Relaxed structures from a DFT study of the reaction O-SiHMe(OEt)* + H2O → O-SiHMe(OH)* + EtOH (co-reactant's ligand exchange; following O-H* + SiHMe(OEt)2 → O-SiHMe(OEt)* + EtOH; the grafted Si is bonded to one O of the surface) on amorphous SiO2 with 4.1 OH per nm²

They can include metastable forms and reference structures, such as a clean host or a free molecule. Learned potentials proposed many of the starting structures, and made any amorphous part.

A slab (CH16O61Si30), relaxed in r2SCAN+rVV10 with the first 34 atoms held:
108
Lattice="12.0481 0 0 -0.1842 12.0409 0 0 0 25" pbc="T T F"
H 6.495 8.504 6
H 1.397 2.37 6.221
H 5.891 4.253 6.189
H 11.44 11.547 6.236
O 0.269 11.59 6.618
O 0.771 2.226 6.933
O 8.161 3.645 7.092
H 10.634 4.226 7.212
Si 6.606 3.958 7.436
Si 6.571 8.685 7.449
Si 0.771 0.764 7.654
O 7.192 10.182 7.744
H 2.94 4.14 7.884
Si 9.444 3.98 8.027
O 5.941 2.668 8.148
O 7.549 7.546 8.092
O 5.076 8.57 8.086
O 2.237 0.405 8.21
O 6.488 5.182 8.481
O 9.145 0.083 8.704
O 11.695 0.874 8.784
O 9.067 5.368 8.81
O 3.884 10.753 8.875
O 9.703 2.679 8.951
Si 7.654 6.183 8.968
Si 7.948 10.878 9
Si 3.326 0.06 9.346
Si 10.2 1.178 9.301
Si 4.285 9.267 9.312
O 8.806 9.659 9.647
O 2.968 8.441 9.835
O 6.863 11.426 10.101
O 5.329 9.28 10.562
O 2.308 11.819 10.685
Si 3.025 4.299 9.33
O 3.026 5.895 9.457
O 4.469 1.166 9.662
Si 5.371 2.513 9.672
O 4.392 3.748 9.989
O 1.82 3.602 10.167
O 7.319 6.417 10.535
Si 2.858 7.019 10.574
O 6.528 2.616 10.818
O 10.355 1.092 10.899
Si 9.199 9.467 11.212
O 1.418 6.762 11.281
O 11.729 3.278 11.539
O 10.69 9.982 11.485
O 4.137 7.033 11.582
Si 1.294 3.312 11.671
O 9.003 7.953 11.707
Si 7.114 11.49 11.706
O 9.045 3.182 11.766
Si 10.452 2.363 11.905
Si 4.965 8.405 11.914
O 7.979 0.859 12.035
Si 7.617 2.431 12.013
Si 7.656 7.08 11.965
Si 2.008 0.278 12.14
O 8.184 10.358 12.101
O 1.939 1.916 12.237
O 0.331 11.782 12.364
O 6.412 8.002 12.488
O 1.676 4.557 12.677
O 5.873 11.334 12.732
Si 1.175 6.12 12.756
Si 11.436 10.558 12.795
O 3.974 9.266 12.851
O 7.936 6.05 13.171
O 11.709 6.153 13.344
O 0.258 9.311 13.337
O 2.759 11.628 13.274
O 10.73 1.819 13.39
O 7.16 2.752 13.531
O 1.969 7.166 13.724
O 10.369 11.2 13.858
Si 3.375 10.281 13.961
Si 1.178 8.453 14.368
Si 5.964 11.286 14.385
Si 10.333 0.671 14.456
H 8.024 10.409 14.528
Si 8.239 6.477 14.728
O 9.694 7.225 14.734
O 8.792 0.935 14.835
Si 11.181 6.619 14.837
Si 7.428 1.851 14.887
O 2.289 9.499 14.884
O 7.133 10.257 14.863
O 4.575 10.699 14.938
O 6.266 0.733 14.966
H 1.256 3.026 15.07
H 7.021 8.344 15.141
O 7.098 7.403 15.362
O 0.14 7.776 15.414
O 8.377 5.132 15.634
O 11.309 0.81 15.725
O 0.583 3.167 15.741
H 11.738 4.6 15.763
O 11.094 5.341 15.827
H 9.303 4.985 15.908
H 7.596 3.717 16.057
O 7.382 2.769 16.188
Si 0.063 1.882 16.663
H 1.243 1.171 17.193
H 10.057 2.939 17.483
C 10.992 2.597 17.935
H 11.454 3.438 18.453
H 10.731 1.84 18.677

A slab (CH16O61Si30), relaxed in r2SCAN+rVV10 with the first 34 atoms held:
108
Lattice="12.0481 0 0 -0.1842 12.0409 0 0 0 25" pbc="T T F"
H 6.495 8.504 6
H 1.397 2.37 6.221
H 5.891 4.253 6.189
H 11.44 11.547 6.236
O 0.269 11.59 6.618
O 0.771 2.226 6.933
O 8.161 3.645 7.092
H 10.634 4.226 7.212
Si 6.606 3.958 7.436
Si 6.571 8.685 7.449
Si 0.771 0.764 7.654
O 7.192 10.182 7.744
H 2.94 4.14 7.884
Si 9.444 3.98 8.027
O 5.941 2.668 8.148
O 7.549 7.546 8.092
O 5.076 8.57 8.086
O 2.237 0.405 8.21
O 6.488 5.182 8.481
O 9.145 0.083 8.704
O 11.695 0.874 8.784
O 9.067 5.368 8.81
O 3.884 10.753 8.875
O 9.703 2.679 8.951
Si 7.654 6.183 8.968
Si 7.948 10.878 9
Si 3.326 0.06 9.346
Si 10.2 1.178 9.301
Si 4.285 9.267 9.312
O 8.806 9.659 9.647
O 2.968 8.441 9.835
O 6.863 11.426 10.101
O 5.329 9.28 10.562
O 2.308 11.819 10.685
Si 3.019 4.3 9.328
O 3.02 5.896 9.459
O 4.47 1.164 9.66
Si 5.366 2.514 9.671
O 4.385 3.747 9.988
O 1.805 3.604 10.149
O 7.322 6.419 10.536
Si 2.851 7.021 10.574
O 6.523 2.615 10.819
O 10.356 1.098 10.901
Si 9.197 9.473 11.215
O 1.408 6.779 11.281
O 11.731 3.287 11.546
O 10.683 9.999 11.502
O 4.133 7.032 11.581
Si 1.3 3.317 11.663
O 9.004 7.959 11.71
Si 7.11 11.493 11.705
O 9.039 3.189 11.753
Si 10.449 2.377 11.9
Si 4.963 8.403 11.912
O 7.974 0.861 12.042
Si 7.614 2.435 12.012
Si 7.658 7.083 11.965
Si 2.01 0.284 12.138
O 8.178 10.36 12.102
O 1.952 1.917 12.196
O 0.334 11.788 12.386
O 6.41 8 12.488
O 1.702 4.569 12.647
O 5.866 11.334 12.728
Si 1.185 6.119 12.753
Si 11.422 10.575 12.816
O 3.973 9.264 12.851
O 7.942 6.054 13.171
O 2.762 11.631 13.272
O 10.706 1.844 13.393
O 11.729 6.122 13.372
O 0.222 9.319 13.376
O 7.162 2.761 13.53
O 1.971 7.183 13.711
O 10.359 11.232 13.877
Si 3.373 10.283 13.955
Si 1.171 8.453 14.374
Si 5.959 11.289 14.379
Si 10.319 0.707 14.471
H 8.025 10.429 14.531
Si 8.248 6.475 14.727
O 9.716 7.198 14.74
H 1.351 1.974 14.801
O 8.783 0.963 14.87
Si 7.407 1.866 14.893
Si 11.2 6.591 14.86
O 2.281 9.508 14.884
O 7.133 10.267 14.86
O 4.572 10.697 14.938
O 6.254 0.736 14.955
H 7.043 8.358 15.126
O 7.122 7.42 15.36
O 0.163 7.748 15.434
O 8.358 5.128 15.634
O 11.301 0.887 15.74
H 9.275 4.968 15.924
O 11.072 5.334 15.871
H 11.716 4.618 16.033
Si 0.667 1.649 16.066
H 7.548 3.725 16.069
O 7.304 2.784 16.191
O 0.358 3.141 16.728
H 1.689 11.674 16.734
C 1.663 0.597 17.202
H 2.619 1.069 17.437
H 0.113 3.166 17.657
H 1.134 0.397 18.137

A slab (CH16O61Si30), relaxed in r2SCAN+rVV10 with the first 34 atoms held:
108
Lattice="12.0481 0 0 -0.1842 12.0409 0 0 0 25" pbc="T T F"
H 6.495 8.504 6
H 1.397 2.37 6.221
H 5.891 4.253 6.189
H 11.44 11.547 6.236
O 0.269 11.59 6.618
O 0.771 2.226 6.933
O 8.161 3.645 7.092
H 10.634 4.226 7.212
Si 6.606 3.958 7.436
Si 6.571 8.685 7.449
Si 0.771 0.764 7.654
O 7.192 10.182 7.744
H 2.94 4.14 7.884
Si 9.444 3.98 8.027
O 5.941 2.668 8.148
O 7.549 7.546 8.092
O 5.076 8.57 8.086
O 2.237 0.405 8.21
O 6.488 5.182 8.481
O 9.145 0.083 8.704
O 11.695 0.874 8.784
O 9.067 5.368 8.81
O 3.884 10.753 8.875
O 9.703 2.679 8.951
Si 7.654 6.183 8.968
Si 7.948 10.878 9
Si 3.326 0.06 9.346
Si 10.2 1.178 9.301
Si 4.285 9.267 9.312
O 8.806 9.659 9.647
O 2.968 8.441 9.835
O 6.863 11.426 10.101
O 5.329 9.28 10.562
O 2.308 11.819 10.685
Si 3.011 4.297 9.33
O 3.008 5.893 9.459
O 4.471 1.165 9.661
Si 5.363 2.517 9.668
O 4.38 3.748 9.987
O 1.803 3.597 10.159
O 7.323 6.421 10.536
Si 2.852 7.02 10.574
O 6.528 2.631 10.807
O 10.348 1.094 10.902
Si 9.2 9.472 11.214
O 1.412 6.785 11.286
O 10.688 9.995 11.489
O 11.73 3.271 11.562
O 4.138 7.027 11.575
Si 1.299 3.311 11.675
O 9.002 7.961 11.716
Si 7.109 11.489 11.704
O 9.044 3.179 11.78
Si 10.451 2.357 11.919
Si 4.963 8.4 11.911
O 7.958 0.865 12.033
Si 7.608 2.438 12.004
Si 7.658 7.081 11.967
Si 2.015 0.284 12.141
O 8.188 10.367 12.104
O 1.956 1.917 12.22
O 0.337 11.79 12.367
O 6.409 7.997 12.491
O 1.691 4.571 12.654
O 5.869 11.315 12.728
Si 1.181 6.122 12.754
O 3.966 9.256 12.846
Si 11.442 10.567 12.798
O 7.942 6.041 13.165
O 0.259 9.31 13.327
O 2.769 11.625 13.267
O 10.716 1.812 13.409
O 11.719 6.145 13.358
O 7.125 2.758 13.519
O 1.972 7.168 13.727
O 10.388 11.203 13.878
Si 3.371 10.276 13.954
Si 1.179 8.459 14.361
Si 5.953 11.266 14.379
Si 10.303 0.667 14.47
H 8.014 10.394 14.508
Si 8.248 6.433 14.728
O 9.699 7.184 14.748
O 8.738 0.908 14.792
Si 7.386 1.829 14.849
Si 11.199 6.62 14.846
O 6.219 0.723 14.948
O 2.284 9.504 14.883
O 7.131 10.253 14.868
O 4.573 10.67 14.939
H 7.022 8.291 15.15
O 7.11 7.354 15.378
O 0.142 7.79 15.414
O 8.363 5.068 15.605
O 11.178 0.827 15.808
H 9.255 4.863 15.944
O 11.114 5.369 15.87
H 7.546 3.694 16.014
H 11.813 4.729 16.022
O 7.366 2.737 16.174
H 0.375 2.854 16.685
Si 11.297 1.937 17.017
H 9.085 2.599 17.015
O 9.999 2.923 17.038
H 0.452 0.432 18.534
C 11.591 1.034 18.594
H 10.759 0.361 18.813
H 11.694 1.729 19.428

A slab (CH16O61Si30), relaxed in r2SCAN+rVV10 with the first 34 atoms held:
108
Lattice="12.0481 0 0 -0.1842 12.0409 0 0 0 25" pbc="T T F"
H 6.495 8.504 6
H 1.397 2.37 6.221
H 5.891 4.253 6.189
H 11.44 11.547 6.236
O 0.269 11.59 6.618
O 0.771 2.226 6.933
O 8.161 3.645 7.092
H 10.634 4.226 7.212
Si 6.606 3.958 7.436
Si 6.571 8.685 7.449
Si 0.771 0.764 7.654
O 7.192 10.182 7.744
H 2.94 4.14 7.884
Si 9.444 3.98 8.027
O 5.941 2.668 8.148
O 7.549 7.546 8.092
O 5.076 8.57 8.086
O 2.237 0.405 8.21
O 6.488 5.182 8.481
O 9.145 0.083 8.704
O 11.695 0.874 8.784
O 9.067 5.368 8.81
O 3.884 10.753 8.875
O 9.703 2.679 8.951
Si 7.654 6.183 8.968
Si 7.948 10.878 9
Si 3.326 0.06 9.346
Si 10.2 1.178 9.301
Si 4.285 9.267 9.312
O 8.806 9.659 9.647
O 2.968 8.441 9.835
O 6.863 11.426 10.101
O 5.329 9.28 10.562
O 2.308 11.819 10.685
Si 3.03 4.302 9.327
O 3.036 5.898 9.445
O 4.468 1.167 9.661
Si 5.37 2.513 9.671
O 4.392 3.749 9.989
O 1.822 3.609 10.163
O 7.324 6.418 10.536
Si 2.863 7.016 10.569
O 6.525 2.615 10.816
O 10.351 1.094 10.899
Si 9.197 9.473 11.216
O 1.423 6.745 11.271
O 11.726 3.283 11.522
O 10.68 10.003 11.508
O 4.141 7.029 11.578
Si 1.291 3.311 11.66
O 9.006 7.958 11.708
Si 7.109 11.491 11.707
O 9.037 3.188 11.754
Si 10.445 2.374 11.894
Si 4.968 8.402 11.913
O 7.972 0.861 12.04
Si 7.612 2.434 12.013
Si 7.662 7.081 11.966
Si 2.01 0.276 12.142
O 8.178 10.36 12.102
O 1.934 1.916 12.232
O 0.335 11.784 12.38
O 6.414 7.998 12.488
O 1.672 4.546 12.683
Si 1.176 6.116 12.749
O 5.867 11.328 12.729
Si 11.424 10.575 12.823
O 3.974 9.257 12.851
O 7.949 6.051 13.17
O 11.712 6.143 13.341
O 2.768 11.622 13.266
O 10.721 1.844 13.382
O 0.228 9.317 13.37
O 7.153 2.762 13.527
O 1.966 7.174 13.706
O 10.377 11.239 13.893
Si 3.375 10.275 13.959
Si 1.171 8.449 14.373
Si 5.96 11.285 14.383
Si 10.325 0.72 14.472
H 8.034 10.447 14.575
H 1.256 3.233 14.696
Si 8.251 6.463 14.731
O 8.78 0.964 14.842
Si 11.195 6.588 14.844
O 9.711 7.198 14.752
Si 7.405 1.865 14.888
O 2.286 9.495 14.881
O 7.133 10.264 14.867
O 4.576 10.688 14.938
O 6.253 0.735 14.951
H 7.037 8.334 15.141
O 7.114 7.394 15.365
O 0.154 7.745 15.423
O 0.734 3.179 15.502
O 8.376 5.111 15.628
O 11.277 0.938 15.748
H 11.763 4.556 15.721
H 1.753 0.881 15.827
O 11.12 5.293 15.814
H 9.297 4.944 15.904
H 7.562 3.715 16.077
Si 0.591 1.697 16.247
O 7.311 2.776 16.19
C 0.459 2.004 18.051
H 11.69 2.698 18.257
H 1.38 2.435 18.447
H 0.253 1.077 18.588

A slab (CH16O61Si30), relaxed in r2SCAN+rVV10 with the first 34 atoms held:
108
Lattice="12.0481 0 0 -0.1842 12.0409 0 0 0 25" pbc="T T F"
H 6.495 8.504 6
H 1.397 2.37 6.221
H 5.891 4.253 6.189
H 11.44 11.547 6.236
O 0.269 11.59 6.618
O 0.771 2.226 6.933
O 8.161 3.645 7.092
H 10.634 4.226 7.212
Si 6.606 3.958 7.436
Si 6.571 8.685 7.449
Si 0.771 0.764 7.654
O 7.192 10.182 7.744
H 2.94 4.14 7.884
Si 9.444 3.98 8.027
O 5.941 2.668 8.148
O 7.549 7.546 8.092
O 5.076 8.57 8.086
O 2.237 0.405 8.21
O 6.488 5.182 8.481
O 9.145 0.083 8.704
O 11.695 0.874 8.784
O 9.067 5.368 8.81
O 3.884 10.753 8.875
O 9.703 2.679 8.951
Si 7.654 6.183 8.968
Si 7.948 10.878 9
Si 3.326 0.06 9.346
Si 10.2 1.178 9.301
Si 4.285 9.267 9.312
O 8.806 9.659 9.647
O 2.968 8.441 9.835
O 6.863 11.426 10.101
O 5.329 9.28 10.562
O 2.308 11.819 10.685
Si 3.011 4.296 9.33
O 2.996 5.89 9.473
O 4.471 1.167 9.663
Si 5.363 2.52 9.668
O 4.385 3.754 9.985
O 1.81 3.572 10.147
O 7.341 6.415 10.544
Si 2.837 7.024 10.583
O 6.53 2.64 10.807
O 10.356 1.09 10.9
Si 9.194 9.48 11.216
O 1.399 6.792 11.297
O 10.689 9.991 11.47
O 11.748 3.264 11.561
O 4.125 7.036 11.585
O 9.065 3.192 11.745
Si 1.316 3.306 11.671
O 9.005 7.971 11.734
Si 7.108 11.502 11.706
Si 10.465 2.359 11.908
Si 4.958 8.404 11.913
O 7.976 0.876 12.015
Si 7.634 2.449 11.979
Si 7.662 7.09 11.972
Si 2.009 0.283 12.137
O 8.176 10.371 12.101
O 1.969 1.914 12.224
O 0.324 11.8 12.337
O 6.406 7.998 12.482
O 1.719 4.568 12.63
O 5.862 11.384 12.737
Si 1.168 6.103 12.759
Si 11.462 10.553 12.769
O 3.991 9.267 12.871
O 7.943 6.08 13.2
O 0.294 9.31 13.292
O 2.738 11.608 13.271
O 10.7 1.812 13.402
O 11.705 6.106 13.356
O 7.202 2.777 13.511
O 1.955 7.146 13.741
O 10.414 11.176 13.859
Si 3.352 10.271 13.968
Si 10.346 0.637 14.446
Si 1.15 8.434 14.363
Si 5.916 11.369 14.388
O 8.764 0.818 14.773
Si 7.483 1.842 14.827
Si 8.148 6.509 14.766
H 8.013 10.793 14.807
Si 11.311 6.411 14.938
O 2.276 9.473 14.89
O 7.132 10.41 14.9
O 4.548 10.742 14.938
O 6.231 0.828 14.964
O 9.727 6.668 15.019
H 7.294 8.695 14.998
O 7.299 7.761 15.274
O 0.069 7.781 15.378
O 7.536 5.316 15.726
O 11.228 0.789 15.775
H 7.574 3.761 15.947
O 11.793 5.225 15.895
O 7.694 2.789 16.111
H 11.2 4.51 16.196
H 6.86 5.674 16.31
H 9.396 2.996 16.7
O 10.36 3.103 16.824
Si 11.238 1.74 17.119
H 0.572 2.202 17.337
H 9.501 0.49 18.319
C 10.543 0.755 18.516
H 10.92 11.868 18.647
H 10.578 1.313 19.453
